Relaxed structures: amorphous SiO2/HfO2 with an oxide layer of 50% Cs and 50% V

Each slab has the added oxide between SiO2 below and HfO2 above. Learned potentials melted, quenched and relaxed it. DFT then relaxed only its middle, for up to 12 steps.

A slab (Cs4Hf24O108Si24V4), relaxed in r2SCAN:
164
Lattice="10.5 0 0 0 10.5 0 0 0 30" pbc="T T F"
O 8.869 8.301 5.137
O 10.175 5.834 5.258
O 0.759 0.532 5.394
O 0.396 3.266 5.44
O 6.502 7.397 5.384
O 6.655 10.052 5.387
O 6.299 2.237 5.523
O 8.28 4 5.538
O 0.887 8.255 5.699
Si 10.03 7.358 5.825
Si 7.415 8.677 5.781
Si 9.808 4.388 5.933
O 5.803 4.938 5.936
Si 6.811 3.659 6.13
Si 0.844 1.93 6.245
Si 6.358 0.833 6.368
Si 0.954 9.727 6.38
Si 6.037 6.415 6.579
O 2.39 1.992 6.808
O 2.43 9.941 7.048
O 4.859 0.7 7.084
O 4.779 7.23 7.221
O 7.738 0.859 7.267
O 10.222 1.77 7.445
O 9.678 7.114 7.388
O 7.6 8.695 7.424
O 10.159 9.803 7.402
Si 3.263 0.778 7.518
O 9.866 4.404 7.547
O 6.827 3.411 7.726
O 7.197 6.24 7.738
Si 9.21 0.554 7.914
Si 8.287 7.394 8.156
O 2.878 5.903 8.289
O 4.265 3.652 8.545
Si 3.914 7.117 8.564
Si 5.811 3.406 8.924
O 1.603 3.815 8.876
Si 0.008 4.123 9.007
O 3.327 0.917 9.125
Si 3.004 4.518 9.105
O 2.971 8.282 9.247
O 8.927 0.333 9.499
O 6.083 2.005 9.657
O 4.915 6.766 9.802
O 8.436 7.327 9.766
O 10.023 2.85 9.857
O 6.286 4.575 9.905
O 10.184 5.454 9.877
Si 3.15 0.915 10.736
O 3.347 4.855 10.669
Si 9.138 6.242 10.794
Si 2.634 8.509 10.841
O 1.707 1.53 11.024
Si 8.711 0.357 11.112
Si 4.237 6.129 11.149
Si 6.036 1.793 11.247
O 1.067 8.659 11.185
Si 0.336 2.453 11.269
O 3.309 9.897 11.292
Si 6.598 4.666 11.46
O 7.13 0.637 11.554
O 4.449 1.57 11.552
O 8.058 5.301 11.599
O 3.301 7.31 11.745
O 9.064 9.409 11.726
O 9.685 1.404 11.853
O 6.496 3.153 12.077
O 0.638 3.692 12.136
O 5.438 5.612 12.132
O 9.817 6.979 12.051
Si 10.316 8.51 12.215
O 0.098 8.766 13.781
Cs 9.545 3.761 14.216
Cs 5.017 10.173 14.293
O 2.122 4.044 14.863
O 1.973 10.448 14.877
Cs 5.226 4.078 14.969
V 1.114 9.159 15.246
O 5.361 7.236 15.369
O 2.155 7.822 15.443
O 7.201 1.433 15.679
Cs 8.321 7.299 15.719
V 1.992 4.434 16.413
Hf 3.932 7.513 16.511
O 9.551 2.184 16.678
O 0.153 9.406 16.747
O 0.341 4.812 16.941
O 3.325 5.54 16.938
O 3.806 9.496 16.945
V 7.98 1.997 17.004
O 7.223 3.591 17.391
O 6.796 9.094 17.381
O 2.619 3.224 17.453
O 8.002 0.864 18.53
O 4.557 7.619 18.498
O 1.839 8.399 18.699
Hf 0.317 9.639 18.747
O 1.915 0.445 18.79
O 8.732 6.006 18.79
V 7.093 9.621 18.839
O 1.768 5.85 18.947
Hf 3.59 9.529 18.863
O 5.431 0.062 19.019
Hf 3.338 4.521 18.962
Hf 0.012 4.791 18.969
O 5.307 5.149 19.012
O 8.834 9.01 19.021
Hf 7.236 4.51 19.18
O 9.09 3.431 19.524
O 1.339 3.485 19.781
O 3.821 2.75 19.87
O 6.794 8.249 20.058
Hf 1.941 1.716 20.311
O 6.771 2.897 20.301
Hf 5.159 6.906 20.279
Hf 5.302 1.507 20.424
Hf 8.602 1.69 20.355
Hf 1.823 7.205 20.415
Hf 8.78 7.321 20.359
O 10.46 0.772 20.54
O 0.107 8.355 20.496
O 3.578 8.25 20.66
O 3.484 5.642 20.824
O 7.077 5.834 20.845
O 10.422 5.834 20.811
O 3.535 0.441 20.866
O 7.098 0.404 20.91
O 1.757 1.658 22.483
O 5.261 1.653 22.482
O 8.765 1.657 22.486
O 1.761 6.908 22.495
O 5.263 6.903 22.492
O 8.768 6.906 22.491
O 1.764 4.381 22.691
O 5.26 4.377 22.68
O 8.766 4.38 22.686
O 1.765 9.628 22.683
O 5.266 9.626 22.677
O 8.769 9.629 22.68
Hf 0.016 0.247 22.969
Hf 3.515 0.243 22.962
Hf 7.017 0.244 22.966
Hf 0.015 5.497 22.979
Hf 3.513 5.495 22.978
Hf 7.013 5.494 22.972
Hf 1.762 2.905 24.073
Hf 5.261 2.906 24.068
Hf 8.763 2.908 24.073
Hf 1.766 8.162 24.078
Hf 5.266 8.16 24.072
Hf 8.768 8.16 24.073
O 0.013 1.615 24.443
O 3.511 1.612 24.434
O 7.012 1.613 24.439
O 3.515 6.867 24.449
O 7.018 6.864 24.443
O 0.012 4.057 24.505
O 3.515 4.054 24.505
O 7.01 4.054 24.495
O 0.014 6.867 24.453
O 0.016 9.311 24.5
O 3.518 9.309 24.496
O 7.016 9.306 24.494

A slab (Cs4Hf24O108Si24V4), relaxed in r2SCAN:
164
Lattice="10.5 0 0 0 10.5 0 0 0 30" pbc="T T F"
O 4.819 0.511 5.195
O 5.513 8.206 5.347
O 2.461 5.691 5.358
O 10.147 10.12 5.435
O 2.208 0.648 5.523
O 3.628 3.132 5.549
O 5.112 5.533 5.535
O 7.657 6.452 5.5
O 1.726 8.403 5.462
O 7.354 10.024 5.463
O 10.402 6.494 5.729
Si 5.764 9.775 5.79
Si 3.611 1.467 5.871
Si 6.106 6.777 5.939
Si 1.202 9.896 5.941
Si 3.704 4.766 5.961
Si 1.471 6.856 5.996
Si 8.765 9.824 6.279
Si 8.962 6.721 6.471
O 8.879 8.307 6.875
O 5.441 9.821 7.397
O 8.666 0.412 7.469
O 3.866 1.414 7.472
O 6.324 6.992 7.544
O 1.096 9.805 7.546
O 8.414 3.063 7.617
O 3.632 4.993 7.582
O 1.766 6.825 7.605
O 8.94 5.704 7.75
Si 5.03 0.634 8.289
O 6.371 1.542 8.339
Si 7.987 1.631 8.266
Si 3.048 6.274 8.427
Si 8.961 4.293 8.547
O 4.09 7.516 8.625
O 0.04 3.918 8.907
Si 5.652 7.189 8.985
O 0.966 1.315 9.149
Si 0.869 10.2 9.07
O 4.391 0.304 9.724
O 5.791 5.758 9.681
O 8.535 1.659 9.783
Si 0.871 2.796 9.81
O 7.939 4.441 9.825
O 9.949 9.817 9.757
O 2.666 5.773 9.902
O 1.893 9.246 9.909
O 6.283 8.318 9.965
O 2.456 3.091 10.076
O 5.218 3.521 10.582
Si 6.481 4.599 10.604
Si 3.701 3.217 11.116
O 10.487 2.785 11.176
Si 4.35 0.242 11.349
Si 8.941 2.132 11.306
Si 9.641 9.828 11.348
Si 3.047 6.039 11.448
Si 6.696 8.849 11.45
Si 1.933 8.842 11.488
O 8.31 8.946 11.509
O 5.862 10.23 11.732
O 4.431 6.739 11.806
O 3.916 1.754 11.872
O 1.99 7.234 11.853
O 7.884 3.017 12.033
O 3.24 9.701 11.957
O 9.296 0.721 12.069
O 3.167 4.496 12.066
O 6.573 5.268 12.096
O 0.472 9.246 12.107
Cs 9.68 5.67 12.433
O 6.51 7.817 12.675
Si 5.679 6.442 12.807
O 5.258 6.075 14.286
O 5.079 9.559 14.278
Cs 6.197 2.635 14.406
O 8.794 6.604 14.896
Cs 8.235 9.397 15.133
O 2.743 6.063 15.175
O 2.598 9.624 15.245
Cs 2.025 2.883 15.395
V 4.321 9.528 15.68
V 4.198 6.049 15.812
O 7.332 4.648 16.04
V 8.671 5.55 16.17
O 4.533 4.449 16.312
O 4.778 7.835 16.32
O 4.849 0.531 16.363
O 10.048 4.464 16.375
O 0.48 0.39 16.46
O 0.488 8.189 16.46
V 1.464 9.526 16.643
O 8.685 6.364 17.829
O 3.162 9.407 17.769
O 3.563 6.124 17.956
O 3.655 2.56 18.129
O 8.863 9.58 18.128
O 0.947 2.538 18.216
O 8.932 2.456 18.154
O 6.163 2.576 18.196
O 6.044 6.08 18.274
O 5.952 9.541 18.308
Hf 4.934 0.937 18.408
Hf 10.207 4.161 18.397
Hf 4.867 4.288 18.415
O 0.731 6.035 18.354
Hf 4.862 7.758 18.478
Hf 10.113 7.805 18.528
O 0.829 9.549 18.471
Hf 10.089 0.819 18.554
Hf 2.321 2.555 19.705
Hf 7.553 2.571 19.694
O 8.689 4.405 19.741
Hf 2.247 6.047 19.674
Hf 7.486 6.078 19.697
Hf 7.499 9.562 19.699
O 3.481 0.716 19.837
Hf 2.341 9.536 19.78
O 3.454 4.361 19.869
O 3.457 7.818 19.925
O 8.68 0.784 20.015
O 8.681 7.774 19.956
O 6.186 0.848 20.128
O 6.181 4.294 20.142
O 0.931 0.852 20.17
O 0.958 4.248 20.151
O 0.924 7.791 20.181
O 6.167 7.801 20.169
O 2.085 2.552 21.824
O 7.337 2.553 21.842
O 2.08 6.051 21.824
O 7.332 6.056 21.842
O 2.086 9.565 21.825
O 7.341 9.562 21.843
O 4.811 2.555 22.035
O 10.055 2.553 22.029
O 4.807 6.056 22.028
O 10.052 6.051 22.025
O 4.812 9.557 22.034
O 10.058 9.554 22.03
Hf 0.672 0.804 22.311
Hf 5.927 0.806 22.328
Hf 0.668 4.303 22.308
Hf 5.922 4.305 22.324
Hf 0.667 7.803 22.307
Hf 5.922 7.806 22.325
Hf 3.332 2.554 23.415
Hf 8.589 2.55 23.425
Hf 3.33 6.054 23.413
Hf 8.586 6.051 23.424
Hf 3.334 9.557 23.413
Hf 8.591 9.553 23.425
O 2.041 0.809 23.786
O 4.481 0.804 23.847
O 7.295 0.805 23.804
O 9.738 0.802 23.845
O 2.038 4.306 23.781
O 4.477 4.307 23.842
O 7.291 4.304 23.798
O 9.734 4.301 23.843
O 2.038 7.806 23.776
O 4.477 7.805 23.844
O 7.292 7.805 23.799
O 9.734 7.799 23.84

A slab (Cs4Hf24O108Si24V4), relaxed in r2SCAN:
164
Lattice="10.5 0 0 0 10.5 0 0 0 30" pbc="T T F"
O 9.397 2.346 5.102
O 0.727 4.237 5.135
O 8.346 4.826 5.109
Si 9.644 3.925 5.503
O 1.41 1.772 5.571
O 10.32 10.194 5.593
O 6.551 6.678 5.715
O 3.377 3.662 5.779
Si 10.37 1.303 5.888
Si 1.814 3.294 5.982
O 2.364 9.515 6.096
Si 7.235 5.285 6.225
O 4.699 8.564 6.321
O 6.019 4.172 6.37
Si 0.819 9.331 6.547
O 4.219 6.012 6.64
Si 5.361 7.169 6.707
Si 4.443 4.417 6.763
O 0.429 7.787 6.876
O 9.6 4.135 7.09
Si 3.451 9.07 7.225
O 9.992 1.498 7.469
O 1.483 3.366 7.58
O 7.773 5.666 7.735
O 0.869 9.965 8.047
O 2.749 7.837 8.062
Si 0.24 4.218 8.209
Si 1.226 7.245 8.224
O 5.928 7.349 8.235
O 4.053 10.207 8.228
O 4.112 3.984 8.288
O 0.948 5.666 8.32
Si 10.428 0.563 8.723
Si 7.226 6.649 8.927
O 5.75 1.05 9.184
O 9.087 0.142 9.561
O 7.712 2.927 9.627
O 0.536 7.75 9.56
Si 4.47 0.182 9.681
O 0.891 1.364 9.728
O 10.175 3.787 9.651
O 8.213 7.731 9.714
Si 4.021 4.093 9.935
O 6.854 5.627 10.119
Si 6.38 2.162 10.152
O 2.553 3.454 10.272
O 3.342 1.02 10.445
Si 2.063 1.965 10.646
O 5.205 3.143 10.58
Si 8.995 3.251 10.601
O 4.21 5.463 10.741
O 4.745 9.54 10.811
Si 8.449 0.546 11.032
Si 1.002 7.53 11.077
O 2.373 8.37 11.14
O 6.963 1.197 11.336
Si 8.629 8.092 11.287
O 9.343 1.877 11.43
Si 7.402 5.485 11.624
O 1.255 6.005 11.562
O 8.61 4.411 11.666
O 8.228 9.607 11.741
O 10.167 8.063 11.8
Si 3.784 8.713 11.835
O 4.745 7.431 12.124
O 1.586 1.945 12.193
O 7.878 6.942 12.17
O 6.207 4.923 12.565
V 4.662 5.786 12.639
O 3.248 4.815 12.984
Si 1.782 5.56 13.042
O 3.365 9.273 13.29
O 0.84 4.367 13.602
V 1.257 2.611 13.8
O 2.013 6.94 13.841
Cs 5.656 0.989 14.216
O 4.89 6.257 14.377
Si 2.337 8.48 14.41
O 10.499 1.749 14.595
O 2.571 2.448 14.683
O 1.051 9.274 14.762
O 7.944 2.699 15.276
O 6.098 8.515 15.354
Cs 7.798 5.606 15.504
V 4.939 7.466 15.748
O 3.407 8.314 15.665
V 9.443 2.537 15.912
O 10.137 4.056 16.165
Cs 9.037 9.181 16.386
Cs 2.076 0.322 16.837
O 5.362 6.811 17.247
O 9.364 1.615 17.324
O 2.07 6.423 17.432
O 9.515 6.351 17.639
Hf 0.676 5.136 17.772
O 1.37 3.341 18.379
O 7.353 0.414 19.116
O 7.368 2.975 19.112
O 3.962 8.518 19.079
O 0.504 8.644 19.126
O 3.948 0.715 19.167
O 4.192 3.173 19.18
Hf 2.194 7.345 19.243
O 7.428 8.026 19.227
O 0.489 0.992 19.431
Hf 5.512 7.142 19.429
Hf 9.026 1.638 19.491
Hf 9.426 7.105 19.506
Hf 5.716 1.713 19.61
Hf 2.315 2.063 19.614
O 0.718 5.988 19.621
O 3.622 6.111 19.957
O 5.957 5.396 20.26
O 8.708 5.631 20.455
Hf 7.443 9.521 20.714
Hf 7.568 4.172 20.775
Hf 4.135 4.372 20.753
Hf 3.906 9.759 20.758
Hf 0.509 9.855 20.803
O 9.11 0.216 20.907
O 5.72 0.268 21.025
O 2.271 0.419 21.05
O 9.092 2.847 21.093
O 5.655 8.229 21.147
O 5.739 2.982 21.237
O 2.458 3.197 21.181
O 9.264 8.307 21.205
O 2.218 8.361 21.151
O 0.487 4.203 22.865
O 3.993 4.199 22.863
O 7.493 4.201 22.864
O 0.485 9.455 22.877
O 3.992 9.451 22.875
O 7.494 9.453 22.876
O 0.494 1.675 23.063
O 3.994 1.673 23.06
O 7.495 1.673 23.063
O 0.495 6.928 23.071
O 3.995 6.926 23.067
O 7.496 6.926 23.068
Hf 2.244 2.789 23.346
Hf 5.746 2.788 23.346
Hf 9.244 2.791 23.349
Hf 2.245 8.041 23.36
Hf 5.747 8.04 23.36
Hf 9.244 8.044 23.363
Hf 3.995 5.451 24.449
Hf 0.493 0.208 24.459
Hf 3.994 0.206 24.455
Hf 7.495 0.206 24.458
Hf 0.495 5.452 24.452
Hf 7.496 5.45 24.451
O 2.244 4.158 24.817
O 5.744 4.157 24.818
O 9.243 4.158 24.823
O 2.242 9.412 24.83
O 5.743 9.411 24.832
O 9.242 9.412 24.838
O 2.246 1.353 24.877
O 5.743 1.353 24.878
O 9.245 1.355 24.88
O 2.248 6.598 24.883
O 5.745 6.597 24.882
O 9.246 6.599 24.884

A slab (Cs4Hf24O108Si24V4), relaxed in r2SCAN:
164
Lattice="10.5 0 0 0 10.5 0 0 0 30" pbc="T T F"
O 9.19 0.723 5.077
O 6.332 1.3 5.056
O 3.861 0.31 5.22
O 1.359 10.039 5.303
O 3.289 8.157 5.483
O 3.444 5.372 5.636
Si 7.74 1.018 5.831
Si 10.483 0.13 5.948
Si 4.929 1.329 5.91
Si 2.856 9.693 5.866
O 4.402 2.863 5.99
Si 3.821 6.833 6.262
O 5.456 6.79 6.279
O 7.414 4.981 6.549
O 1.947 3.514 6.635
Si 3.469 4.04 6.585
O 8.003 7.577 6.645
O 7.447 10.14 6.612
O 0.426 1.409 6.818
O 7.867 2.301 6.817
O 9.841 3.925 6.783
O 9.927 9.384 6.821
Si 6.879 6.454 6.974
Si 0.567 2.962 7.21
Si 8.284 3.799 7.245
Si 8.409 9.022 7.25
O 5.157 0.792 7.444
O 3.045 9.826 7.496
O 3.082 6.84 7.741
O 3.98 4.497 8.091
O 5.314 8.679 8.264
Si 4.472 10.071 8.269
O 6.716 6.516 8.593
O 0.556 2.949 8.828
O 8.104 3.951 8.837
O 8.279 9.181 8.842
Si 3.421 5.818 8.935
Si 5.734 7.526 9.368
O 4.321 0.049 9.783
O 4.522 6.566 9.862
O 2.169 5.591 9.966
Si 0.347 2.531 10.331
O 7.247 2 10.394
Si 8.002 3.44 10.364
Si 8.067 8.784 10.405
O 0.564 0.895 10.484
O 6.546 8.214 10.559
O 9.51 3.197 10.896
O 9.072 7.719 11.05
O 1.851 8.118 11.119
O 8.148 10.149 11.225
Si 1.733 6.486 11.278
O 7.234 4.416 11.376
Si 4.395 10.401 11.386
O 1.514 2.817 11.48
Si 7.289 0.926 11.615
Si 1.541 1.168 11.779
O 5.733 0.597 11.937
O 3.083 0.722 11.88
O 0.322 6.08 11.911
O 4.256 8.874 11.851
Cs 4.241 3.692 12.188
Si 2.934 8.147 12.406
O 2.913 6.481 12.463
Si 9.571 7.041 12.458
O 8.073 1.554 12.888
Si 7.18 5.098 12.903
O 8.559 5.925 13.039
O 0.779 0.694 13.097
O 5.813 5.761 13.172
O 9.856 8.053 13.652
O 2.358 8.817 13.732
O 7.382 3.846 14.039
V 1.653 10.334 14.402
V 7.549 2.166 14.454
O 6.097 1.357 14.728
O 5.013 9.353 14.746
O 7.739 9.753 14.823
O 2.699 0.907 14.968
Cs 0.079 4.476 15.243
Si 6.215 10.153 15.287
Hf 9.325 8.771 15.546
O 0.474 10.049 15.55
Cs 4.694 6.727 15.648
O 8.527 1.939 15.809
O 0.313 7.355 16.253
O 8.144 7.218 16.357
O 6.295 10.433 16.89
O 2.606 8.255 17.303
O 9.081 9.808 17.372
O 6.611 5.394 17.599
V 1.385 7.236 17.561
Cs 3.456 0.429 17.724
Hf 7.679 1.109 17.668
O 6.397 2.61 17.72
O 2.078 5.636 17.751
V 8.02 6.308 17.774
O 9.365 5.264 17.874
O 0.463 7.72 19.048
O 8.622 2.495 19.113
O 4.06 3.082 19.109
Hf 6.076 3.965 19.102
O 8.139 7.588 19.097
O 0.955 3.566 19.236
Hf 9.405 9.416 19.319
O 0.672 10.338 19.345
Hf 2.65 4.524 19.393
O 4.635 5.486 19.4
O 7.794 0.111 19.471
Hf 9.653 4.139 19.694
O 7.656 5.059 19.939
O 6.168 1.895 20.557
O 2.546 6.166 20.75
O 2.944 0.879 20.796
Hf 8.155 1.622 20.929
O 9.934 5.797 20.923
Hf 4.244 2.269 20.962
Hf 8.02 6.769 20.965
Hf 0.879 7.221 20.961
Hf 1.156 0.211 21.159
O 6.06 7.215 21.241
O 9.608 0.35 21.327
Hf 4.591 5.908 21.325
O 9.47 8.312 21.31
O 2.85 3.708 21.408
O 5.629 4.139 21.42
O 9.34 3.225 21.479
O 2.025 8.88 21.465
O 0.75 2.12 23.074
O 4.246 2.12 23.076
O 7.748 2.12 23.075
O 0.75 7.371 23.078
O 4.247 7.37 23.079
O 7.745 7.372 23.079
O 0.747 4.641 23.267
O 4.248 4.642 23.271
O 7.748 4.642 23.27
O 0.747 9.891 23.269
O 4.25 9.894 23.268
O 7.746 9.892 23.273
Hf 2.497 3.524 23.56
Hf 5.997 3.525 23.56
Hf 9.497 3.524 23.559
Hf 2.498 8.774 23.562
Hf 5.996 8.773 23.565
Hf 9.497 8.774 23.564
Hf 0.748 0.859 24.656
Hf 4.249 0.859 24.657
Hf 7.748 0.857 24.658
Hf 0.748 6.107 24.657
Hf 4.247 6.108 24.66
Hf 7.748 6.108 24.658
O 2.496 2.148 25.032
O 5.998 2.142 25.027
O 9.497 2.144 25.028
O 2.497 7.398 25.035
O 5.995 7.393 25.035
O 9.498 7.395 25.032
O 2.495 4.957 25.086
O 5.998 4.953 25.089
O 9.498 4.955 25.087
O 2.499 10.208 25.085
O 5.997 10.202 25.094
O 9.498 10.204 25.09

A slab (Cs4Hf24O108Si24V4), relaxed in r2SCAN:
164
Lattice="10.5 0 0 0 10.5 0 0 0 30" pbc="T T F"
O 3.067 4.83 5.197
O 5.625 4.54 5.317
O 4.667 7.1 5.265
O 2.52 8.545 5.392
O 5.421 1.825 5.578
O 1.335 2.779 5.607
O 0.708 10.421 5.65
Si 4.436 5.567 5.711
O 0.04 7.7 5.727
O 4.965 9.688 5.71
O 9.241 5.176 5.838
Si 4.02 8.399 6.002
O 3.071 0.876 6.098
O 7.597 3.036 6.076
Si 1.106 8.886 6.11
Si 1.522 1.25 6.213
Si 5.995 3.208 6.182
Si 2.011 4.146 6.239
Si 4.64 0.647 6.344
Si 10.241 6.297 6.505
O 1.077 5.396 6.693
Si 8.636 4.002 6.807
O 4.352 5.691 7.332
O 9.753 3.099 7.548
O 2.792 3.655 7.592
O 3.855 8.33 7.631
O 5.402 3.393 7.706
O 1.316 8.785 7.736
O 1.115 1.322 7.758
O 5.012 0.699 7.928
O 9.558 6.74 7.924
O 7.817 4.798 7.963
Si 4.153 4.334 8.191
Si 10.461 2.067 8.566
Si 2.661 8.774 8.654
Si 8.626 5.834 8.893
O 2.969 10.255 9.249
O 9.502 0.958 9.334
Si 4.351 0.591 9.369
O 4.073 4.783 9.723
O 0.722 2.864 9.763
O 7.74 6.808 9.841
O 9.456 4.861 9.879
O 3.96 2.043 10.012
O 2.687 7.824 9.962
O 5.409 10.407 10.38
O 0.135 9.3 10.604
Si 9.722 0.136 10.747
Si 4.479 5.138 11.242
O 0.262 6.588 11.237
Si 0.687 2.674 11.355
Si 9.858 5.288 11.383
O 6.028 5.557 11.369
Si 7.29 6.551 11.387
Si 3.703 2.336 11.593
Si 3.033 7.818 11.567
O 8.404 10.241 11.566
O 10.409 1.295 11.722
Si 0.197 8.133 11.79
O 3.567 6.308 11.853
O 2.156 2.533 11.96
O 4.43 3.715 12.04
Si 5.104 10.176 11.979
O 10.446 3.941 12.065
O 8.457 5.651 12.129
O 4.14 8.888 12.059
O 6.994 7.879 12.199
O 4.288 1.067 12.409
O 1.704 8.261 12.388
O 9.442 8.323 12.738
Cs 7.358 2.446 12.802
Si 7.868 9.182 12.83
O 6.426 10.197 12.832
O 2.123 5.422 14.081
Cs 1.868 0.38 14.165
O 7.952 9.239 14.466
Cs 7.53 5.871 15.155
O 4.538 9.693 15.391
O 4.788 1.995 15.475
O 4.76 4.763 15.47
V 2.893 5.174 15.496
O 1.568 8.827 15.946
O 2.398 3.721 16.137
O 9.898 10.323 16.22
V 4.665 0.377 16.439
Cs 10.108 2.816 16.475
V 4.916 3.353 16.518
Hf 7.978 9.438 16.451
O 2.748 6.466 16.641
O 6.556 0.49 16.681
O 3.019 0.809 16.811
O 6.5 3.238 17.049
V 0.486 9.22 17.032
O 6.929 7.84 17.057
O 9.556 7.971 17.131
O 4.14 2.939 18.078
O 1.195 10.366 18.339
O 4.704 5.477 18.432
O 4.558 8.014 18.424
O 8.183 10.317 18.375
O 4.799 0.313 18.503
O 1.109 5.388 18.495
O 8.129 5.677 18.47
O 1.159 7.906 18.461
Hf 6.855 1.409 18.625
Hf 2.938 6.744 18.644
Hf 6.252 6.822 18.629
Hf 10.001 6.605 18.681
Hf 2.679 1.462 18.752
O 1.025 2.557 18.827
O 8.484 2.619 18.915
O 6.24 2.934 19.935
Hf 4.662 9.363 19.94
Hf 1.304 4.074 20.016
Hf 4.619 4.084 19.954
Hf 7.981 4.196 19.965
O 6.542 8.218 20.02
O 9.745 7.972 20.098
Hf 1.151 9.281 20.057
Hf 8.281 9.425 20.127
O 2.918 8.193 20.237
O 3.026 2.894 20.307
O 2.848 0.188 20.4
O 6.565 0.261 20.437
O 9.888 5.096 20.396
O 2.912 5.459 20.387
O 6.356 5.465 20.447
O 9.961 0.033 20.57
O 1.168 4.259 22.134
O 4.665 4.257 22.136
O 8.165 4.258 22.134
O 1.167 9.509 22.133
O 4.665 9.507 22.134
O 8.167 9.508 22.131
O 1.168 1.536 22.327
O 4.668 1.535 22.328
O 8.166 1.535 22.327
O 1.168 6.785 22.328
O 4.667 6.784 22.331
O 8.168 6.784 22.327
Hf 2.917 0.422 22.618
Hf 6.416 0.422 22.616
Hf 9.917 0.423 22.616
Hf 2.916 5.671 22.62
Hf 6.417 5.671 22.619
Hf 9.918 5.672 22.618
Hf 1.168 3.007 23.717
Hf 4.667 3.007 23.718
Hf 8.167 3.007 23.718
Hf 1.167 8.259 23.718
Hf 4.668 8.257 23.718
Hf 8.168 8.258 23.715
O 2.918 1.86 24.142
O 6.417 1.862 24.142
O 9.916 1.86 24.141
O 2.914 4.302 24.094
O 6.417 4.303 24.093
O 9.917 4.301 24.09
O 2.917 7.111 24.143
O 6.419 7.113 24.141
O 9.917 7.111 24.142
O 2.915 9.553 24.091
O 6.418 9.553 24.09
O 9.915 9.552 24.088

A slab (Cs4Hf24O108Si24V4), relaxed in r2SCAN:
164
Lattice="10.5 0 0 0 10.5 0 0 0 30" pbc="T T F"
O 4.816 9.271 5.09
O 5.303 1.534 5.217
O 2.946 6.941 5.314
O 7.318 10.379 5.302
O 1.127 8.597 5.404
O 5.71 4.229 5.518
Si 5.718 0.02 5.664
O 1.994 0.681 5.734
O 5.503 6.865 5.798
Si 4.252 7.87 5.806
O 0.053 6.23 5.881
O 7.854 5.862 6.016
Si 1.434 7.113 5.999
O 9.991 10.393 6.008
Si 5.011 2.874 6.099
O 3.381 3.003 6.065
O 0.699 2.908 6.174
Si 1.025 9.971 6.233
Si 8.499 0.38 6.314
O 8.59 2.023 6.291
Si 6.28 5.552 6.305
Si 2.096 2.129 6.49
Si 9.253 5.872 6.849
Si 9.8 2.844 7.021
O 5.594 0.103 7.287
O 3.852 8.416 7.273
O 9.397 4.352 7.387
O 5.571 2.79 7.643
O 1.685 7.072 7.619
O 1.512 9.627 7.763
O 8.112 10.235 7.757
O 6.005 5.307 7.906
O 2.183 1.842 8.094
O 9.069 6.907 8.112
Si 2.499 8.381 8.155
O 10.091 1.973 8.358
Si 6.66 10.375 8.469
Si 5.738 3.947 8.782
Si 0.979 1.714 9.208
O 6.158 9.029 9.195
O 6.777 1.063 9.526
Si 8.988 7.316 9.664
O 2.824 8.355 9.713
O 9.76 8.715 9.702
O 4.515 3.796 9.823
O 7.096 3.899 9.772
O 0.71 0.347 10.029
O 9.899 6.154 10.343
O 1.344 2.77 10.374
O 7.59 7.479 10.569
Si 6.308 8.541 10.721
Si 10.037 9.96 10.679
O 8.712 0.244 11.067
Si 7.025 0.902 11.125
O 4.918 7.819 11.234
Si 3.354 8.504 11.247
Si 4.719 3.158 11.323
Si 7.377 3.785 11.382
O 5.351 1.687 11.466
O 6.52 9.874 11.667
O 7.728 2.264 11.832
Si 10.005 5.486 11.786
Si 1.631 3.14 11.928
O 5.896 4.144 12.035
O 0.81 4.586 12.046
O 8.574 4.71 12.026
O 3.289 9.858 11.986
O 3.292 3.417 12.072
O 2.273 7.466 12.099
O 0.161 9.253 12.057
Si 0.854 7.963 12.709
O 10.274 6.73 12.849
O 1.2 2.272 13.167
Cs 4.714 6.064 13.676
Cs 9.393 0.764 13.935
Cs 3.913 0.945 14.012
O 1.06 8.38 14.335
Cs 0.623 4.582 15.124
O 3.464 8.304 15.678
V 1.804 8.743 15.843
O 8.315 4.217 16.183
O 7.025 1.867 16.29
O 1.527 10.378 16.296
O 6.248 6.602 16.502
O 9.714 1.946 16.788
O 4.6 4.048 16.768
O 2.215 2.722 17.008
V 8.145 2.717 17.043
O 1.192 7.792 17.079
Hf 4.815 7.846 17.129
O 6.114 9.358 17.139
Hf 7.67 5.706 17.438
O 9.161 6.906 17.44
Hf 0.937 1.326 17.641
V 3.755 3.148 17.776
O 4.669 1.752 18.34
O 4.148 6.5 18.443
O 3.996 9.322 18.416
O 7.478 3.636 18.517
Hf 5.779 0.013 18.649
O 7.79 0.601 18.702
Hf 0.11 7.295 18.788
O 10.315 10.237 18.854
O 0.231 5.395 19.054
O 2.204 0.991 19.224
O 10.454 2.479 19.318
O 3.476 3.914 19.362
O 7.141 6.056 19.42
V 8.694 9.891 19.583
O 2.043 7.554 19.849
O 9.145 8.141 19.942
O 6.882 9.147 19.873
Hf 3.525 5.998 20.234
Hf 3.261 9.147 20.214
Hf 6.918 4.082 20.409
Hf 0.289 4.105 20.511
O 4.662 0.164 20.612
Hf 0.518 1.011 20.619
Hf 3.685 2.02 20.616
O 5.535 2.76 20.787
Hf 6.644 7.369 20.788
O 4.712 7.805 20.751
O 9.04 0.177 21.06
O 8.827 4.449 21.109
O 1.888 5.162 21.145
O 5.44 5.394 21.096
O 1.717 2.56 21.197
O 1.785 10.098 21.21
O 0.08 1.241 22.74
O 3.58 1.246 22.734
O 7.075 1.242 22.735
O 0.077 6.491 22.744
O 3.582 6.495 22.742
O 7.077 6.492 22.745
O 0.08 3.965 22.935
O 3.574 3.969 22.936
O 7.076 3.968 22.936
O 0.077 9.216 22.931
O 3.576 9.22 22.939
O 7.078 9.214 22.934
Hf 1.827 5.08 23.229
Hf 5.326 5.082 23.229
Hf 8.829 5.081 23.227
Hf 1.826 10.332 23.221
Hf 5.328 10.329 23.222
Hf 8.827 10.331 23.221
Hf 0.078 2.495 24.322
Hf 3.576 2.493 24.321
Hf 7.075 2.494 24.319
Hf 0.078 7.748 24.323
Hf 3.577 7.745 24.326
Hf 7.078 7.743 24.326
O 1.835 1.199 24.694
O 5.329 1.199 24.694
O 8.82 1.203 24.692
O 5.323 3.64 24.75
O 8.829 3.642 24.747
O 5.327 6.449 24.704
O 1.833 6.452 24.698
O 8.829 6.451 24.7
O 1.823 8.893 24.748
O 5.328 8.889 24.747
O 8.828 8.893 24.747
O 1.825 3.639 24.754
